Relaxed structures: LaIrSbO6

In LaIrSbO6, one O atom in 18 was replaced by N or F. All runs used one cell of 27 atoms, in which the atoms and the lattice relaxed.

N substituting for O in LaIrSbO6 (P312), 1 in 18, spin-polarized, relaxed in r2SCAN:
27
Lattice="-5.3628 0.0083 5.2152 2.6125 -4.5223 5.1354 2.6574 4.6171 5.1976" pbc="T T T"
O -1.882 -0.015 3.624
O 0.987 -1.653 3.683
O 0.992 1.8 3.728
La -0.035 0.029 5.21
N 1.689 -2.746 6.659
O -1.062 -1.557 6.697
O -3.441 0.043 6.733
O 1.865 0.066 6.714
O -0.988 1.734 6.704
O 1.709 2.961 6.706
Ir 2.557 -1.57 7.707
Sb -0.116 -2.988 7.763
Ir -2.765 -1.462 7.791
Sb -2.683 1.59 7.798
Sb 2.656 1.563 7.77
Ir -0.003 3.073 7.782
O -1.768 -2.894 8.842
O 3.332 0.066 8.843
O 0.893 -1.647 8.875
O -2.01 0.081 8.89
O 0.969 1.756 8.87
O -1.718 2.942 8.878
La -2.716 4.525 10.327
La -0.072 0.061 10.372
O -1.075 -1.621 11.833
O 1.841 0.101 11.863
O -1.071 1.726 11.879

N substituting for O in LaIrSbO6 (P312), 1 in 18, spin-polarized, relaxed in PBEsol:
27
Lattice="-5.354 0.0119 5.1453 2.6297 -4.5475 5.0856 2.6521 4.61 5.1301" pbc="T T T"
O -1.898 -0.032 3.604
O 0.971 -1.629 3.651
O 0.983 1.806 3.697
La -0.017 0.023 5.142
N 1.752 -2.778 6.58
O -1.078 -1.577 6.586
O 1.895 0.042 6.605
O -0.968 1.687 6.614
O 1.67 2.969 6.619
O -3.492 0.03 6.656
Ir 2.594 -1.565 7.624
Sb -0.08 -3.003 7.662
Ir -2.734 -1.489 7.697
Sb -2.681 1.567 7.68
Sb 2.648 1.556 7.698
Ir -0.009 3.076 7.684
O -1.768 -2.899 8.745
O 0.928 -1.621 8.767
O -1.993 0.019 8.776
O 3.36 0.038 8.752
O 0.942 1.71 8.766
O -1.679 2.933 8.774
La -0.053 0.047 10.235
La -2.697 4.529 10.203
O -1.048 -1.611 11.694
O 1.845 0.032 11.718
O -1.031 1.729 11.74

F substituting for O in LaIrSbO6 (P312), 1 in 18, spin-polarized, relaxed in r2SCAN:
27
Lattice="-5.3585 0.033 5.2023 2.6484 -4.5819 5.1399 2.6161 4.5922 5.1662" pbc="T T T"
O 0.914 -1.647 3.667
O -1.956 0.03 3.652
O 1.002 1.676 3.676
La -0.009 0.045 5.177
F 1.67 -2.984 6.603
O -0.97 -1.639 6.683
O -3.464 0.047 6.683
O 1.921 0.007 6.664
O -1.026 1.687 6.67
O 1.611 2.918 6.655
Ir 2.659 -1.501 7.748
Ir -0.041 3.094 7.742
Sb -0.149 -3.017 7.823
Ir -2.732 -1.493 7.774
Sb 2.597 1.546 7.771
Sb -2.702 1.557 7.75
O 0.945 -1.689 8.809
O -1.976 0.046 8.838
O 3.345 0.014 8.83
O 0.92 1.653 8.824
O -1.724 2.94 8.837
O -1.797 -2.865 8.905
La -0.067 0.061 10.331
La -2.704 4.445 10.309
O 1.855 0.095 11.832
O -1.003 -1.586 11.87
O -1.084 1.745 11.853

F substituting for O in LaIrSbO6 (P312), 1 in 18, spin-polarized, relaxed in PBEsol:
27
Lattice="-5.357 0.0299 5.1328 2.6511 -4.5922 5.0777 2.6278 4.6116 5.1071" pbc="T T T"
O 0.95 -1.633 3.622
O -1.915 0.017 3.607
O 0.98 1.682 3.641
La -0.006 0.05 5.106
F 1.723 -2.955 6.505
O -1.016 -1.635 6.599
O -3.446 0.024 6.575
O 1.904 0.002 6.58
O -0.993 1.703 6.576
O 1.64 2.969 6.572
Ir -0.037 3.103 7.647
Sb -0.144 -3.035 7.745
Ir -2.723 -1.493 7.674
Ir 2.664 -1.491 7.664
Sb -2.7 1.559 7.652
Sb 2.612 1.561 7.659
O 0.949 -1.654 8.702
O -1.97 0.017 8.741
O 3.335 -0.004 8.744
O 0.898 1.69 8.718
O -1.7 2.955 8.739
O -1.815 -2.902 8.801
La -0.063 0.072 10.21
La -2.687 4.467 10.187
O -1.018 -1.564 11.721
O 1.874 0.051 11.683
O -1.042 1.722 11.7
